Relaxed surfaces of N2Th2SeAg2Te (P4mm)

Miller indices refer to the conventional cell with roughly a = 4.1 Å, c = 9.8 Å. A slab's termination, or an adsorbate's site, needn't be the most stable one. Unless it was free, the lattice is the bulk crystal's, which may come from another functional.

A (001) slab (8 Ag, 8 N, 4 Se, 4 Te and 8 Th atoms), relaxed in r2SCAN with the first 18 atoms held:
32
Lattice="5.8519 0 0 0 5.8519 0 0 0 35.313" pbc="T T F"
Th 0 0 12.041
Th 2.926 2.926 12.041
Se 2.926 0 13.762
Se 0 2.926 13.762
Ag 1.463 1.463 15.622
Ag 4.389 1.463 15.622
Ag 1.463 4.389 15.622
Ag 4.389 4.389 15.622
Te 0 0 17.656
Te 2.926 2.926 17.656
Th 2.926 0 19.619
Th 0 2.926 19.619
N 1.463 1.463 20.747
N 4.389 1.463 20.747
N 1.463 4.389 20.747
N 4.389 4.389 20.747
Th 0 0 21.888
Th 2.926 2.926 21.888
Te 0 0 7.911
Th 2.926 0 9.784
Th 0 2.926 9.784
N 1.476 1.476 10.908
N 4.375 1.476 10.908
N 1.476 4.376 10.908
N 4.376 4.376 10.908
Se 2.964 0.042 23.616
Se 5.834 2.898 23.586
Ag 3.841 1.601 25.536
Ag 4.612 4.323 25.473
Ag 1.127 2.626 25.829
Ag 2.047 5.322 26.033
Te 3.026 3.255 27.619

A (110) slab (8 Ag, 8 N, 4 Se, 4 Te and 8 Th atoms), relaxed in r2SCAN with the first 12 atoms held:
32
Lattice="5.8519 0 0 0 9.8465 0 0 0 27.3239" pbc="T T F"
Th 0 1.141 12.199
Se 2.926 2.861 12.199
Te 0 6.756 12.199
Th 2.926 8.718 12.199
N 1.463 0 13.662
N 4.389 0 13.662
Ag 1.463 4.721 13.662
Ag 4.389 4.721 13.662
Th 2.926 1.141 15.125
Se 0 2.861 15.125
Te 2.926 6.756 15.125
Th 0 8.718 15.125
N 4.232 0.033 8.144
Ag 4.583 4.684 8.443
Te 2.864 6.694 8.838
Se 0.102 2.722 9.2
Th 5.598 8.746 9.264
Th 3.074 1.274 9.395
Ag 1.012 4.947 10.24
N 1.454 9.825 10.61
N 4.384 9.838 10.841
Ag 3.703 5.145 11.032
Ag 0.777 5.145 16.292
N 1.458 9.838 16.483
N 4.38 9.825 16.714
Ag 3.938 4.947 17.083
Th 0.148 1.274 17.929
Se 3.028 2.722 18.124
Th 2.672 8.746 18.06
Te 5.79 6.694 18.486
Ag 1.657 4.684 18.881
N 1.306 0.033 19.18

A (001) slab (4 Ag, 4 N, 2 Se, 2 Te and 4 Th atoms), relaxed in r2SCAN with the first 7 atoms held:
16
Lattice="4.1379 0 0 0 4.1379 0 0 0 33.3504" pbc="T T F"
Ag 2.069 0 13.659
Ag 0 2.069 13.659
Te 0 0 15.694
Th 2.069 2.069 17.656
N 2.069 0 18.785
N 0 2.069 18.785
Th 0 0 19.925
Th 2.069 2.069 7.877
N 2.069 0 8.928
N 0 2.069 8.928
Th 0 0 10.127
Se 2.069 2.069 11.734
Se 2.069 2.069 21.575
Ag 2.069 0 23.546
Ag 0 2.069 23.546
Te 0 0 25.421

A (102) slab (8 Ag, 8 N, 4 Se, 4 Te and 8 Th atoms), relaxed in r2SCAN with the first 16 atoms held:
32
Lattice="4.1379 0 0 0 12.8625 0 0 0 26.837" pbc="T T F"
Ag 2.069 0.952 10.978
N 2.069 7.538 11.108
Se 2.069 11.059 11.365
Th 0 8.411 11.842
Th 2.069 5.343 11.966
Te 0 2.509 12.287
Ag 0 12.483 12.562
N 0 6.207 12.692
Ag 2.069 11.152 14.145
N 2.069 4.875 14.276
Se 2.069 8.397 14.533
Th 0 5.749 15.009
Th 2.069 2.681 15.133
Te 0 12.709 15.455
Ag 0 9.821 15.729
N 0 3.544 15.859
N 2.069 10.186 8.077
Se 2.069 0.757 8.176
Ag 2.069 3.48 8.306
Th 0 11.02 8.721
Th 2.069 8.022 8.843
Te 0 5.275 8.862
Ag 0 1.976 9.387
N 0 8.87 9.546
Ag 2.069 8.854 17.345
N 2.069 2.207 17.425
Se 2.069 5.634 17.902
Th 0 3.092 18.111
Th 2.069 0.072 18.266
Ag 0 7.254 18.416
Te 0 10.051 18.817
N 0 0.904 18.889

A (103) slab (16 Ag, 16 N, 8 Se, 8 Te and 16 Th atoms), relaxed in r2SCAN with the first 24 atoms held:
64
Lattice="8.2759 0 0 0 15.8448 0 0 0 25.9058" pbc="T T F"
Th 0 6.828 11.434
Th 4.138 6.828 11.434
Se 2.069 9.518 11.496
Se 6.207 9.518 11.496
Ag 2.069 12.295 11.667
Ag 6.207 12.295 11.667
N 0 4.498 11.826
N 4.138 4.498 11.826
Ag 0 10.674 12.953
Ag 4.138 10.674 12.953
N 2.069 2.877 13.111
N 6.207 2.877 13.111
Te 0 13.559 13.261
Te 4.138 13.559 13.261
Th 2.069 0.555 13.513
Th 6.207 0.555 13.513
Th 0 3.586 14.005
Th 4.138 3.586 14.005
Se 2.069 6.276 14.067
Se 6.207 6.276 14.067
Ag 2.069 9.053 14.239
Ag 6.207 9.053 14.239
N 0 1.256 14.397
N 4.138 1.256 14.397
Te 0 5.136 6.632
N 2.069 9.307 8.085
N 6.207 9.307 8.085
Te 4.138 4.303 8.185
Ag 0 3.096 8.267
Th 2.072 7.006 8.397
Th 6.204 7.006 8.397
Th 0 9.958 8.851
Th 4.138 9.973 8.872
Se 2.067 12.677 8.88
Se 6.209 12.677 8.88
N 0 7.722 9.293
N 4.138 7.762 9.322
Ag 2.1 15.288 9.507
Ag 6.176 15.288 9.507
Te 0 1.133 10.149
Ag 0 13.572 10.273
Ag 4.138 13.587 10.283
N 2.053 6.126 10.582
N 6.223 6.126 10.582
Te 4.138 0.918 10.738
Th 2.111 3.816 10.907
Th 6.165 3.816 10.907
Ag 0 7.479 15.307
Ag 4.138 7.517 15.627
N 2.069 15.464 15.662
N 6.207 15.464 15.662
Te 0 10.194 15.927
Te 4.138 10.235 15.918
Th 2.078 13.203 16.015
Th 6.198 13.203 16.015
Th 0 0.317 16.51
Th 4.138 0.34 16.5
Ag 2.585 5.353 16.477
Ag 5.691 5.353 16.477
N 0 13.857 16.796
N 4.138 13.867 16.804
Se 1.904 2.818 17.002
Se 6.372 2.818 17.002
Ag 4.138 3.586 17.899

A (103) slab (16 Ag, 16 N, 8 Se, 8 Te and 16 Th atoms), relaxed in r2SCAN with the first 24 atoms held:
64
Lattice="8.2759 0 0 0 15.8448 0 0 0 25.9058" pbc="T T F"
Th 0 6.828 11.434
Th 4.138 6.828 11.434
Se 2.069 9.518 11.496
Se 6.207 9.518 11.496
Ag 2.069 12.295 11.667
Ag 6.207 12.295 11.667
N 0 4.498 11.826
N 4.138 4.498 11.826
Ag 0 10.674 12.953
Ag 4.138 10.674 12.953
N 2.069 2.877 13.111
N 6.207 2.877 13.111
Te 0 13.559 13.261
Te 4.138 13.559 13.261
Th 2.069 0.555 13.513
Th 6.207 0.555 13.513
Th 0 3.586 14.005
Th 4.138 3.586 14.005
Se 2.069 6.276 14.067
Se 6.207 6.276 14.067
Ag 2.069 9.053 14.239
Ag 6.207 9.053 14.239
N 0 1.256 14.397
N 4.138 1.256 14.397
Te 0 5.063 6.687
N 2.069 9.298 8.08
N 6.207 9.298 8.08
Te 4.138 4.304 8.175
Ag 0 3.017 8.31
Th 2.073 7.004 8.398
Th 6.203 7.004 8.398
Th 0 9.955 8.853
Th 4.138 9.969 8.87
Se 2.066 12.662 8.87
Se 6.209 12.662 8.87
N 0 7.717 9.292
N 4.138 7.756 9.319
Ag 2.104 15.269 9.521
Ag 6.172 15.269 9.521
Te 0 1.092 10.224
Ag 0 13.558 10.265
Ag 4.138 13.56 10.276
N 2.055 6.125 10.585
N 6.22 6.125 10.585
Te 4.138 0.92 10.724
Th 2.11 3.815 10.91
Th 6.166 3.815 10.91
Ag 0 7.493 15.317
Ag 4.138 7.51 15.594
N 2.07 15.458 15.664
N 6.205 15.458 15.664
Te 0 10.207 15.928
Te 4.138 10.229 15.92
Th 2.074 13.182 16.005
Th 6.202 13.182 16.005
Th 0 0.3 16.509
Th 4.138 0.307 16.497
Ag 2.549 5.347 16.463
Ag 5.727 5.347 16.463
N 0 13.847 16.793
N 4.138 13.853 16.799
Se 1.845 2.855 17.05
Se 6.43 2.855 17.05
Ag 4.138 3.507 17.79
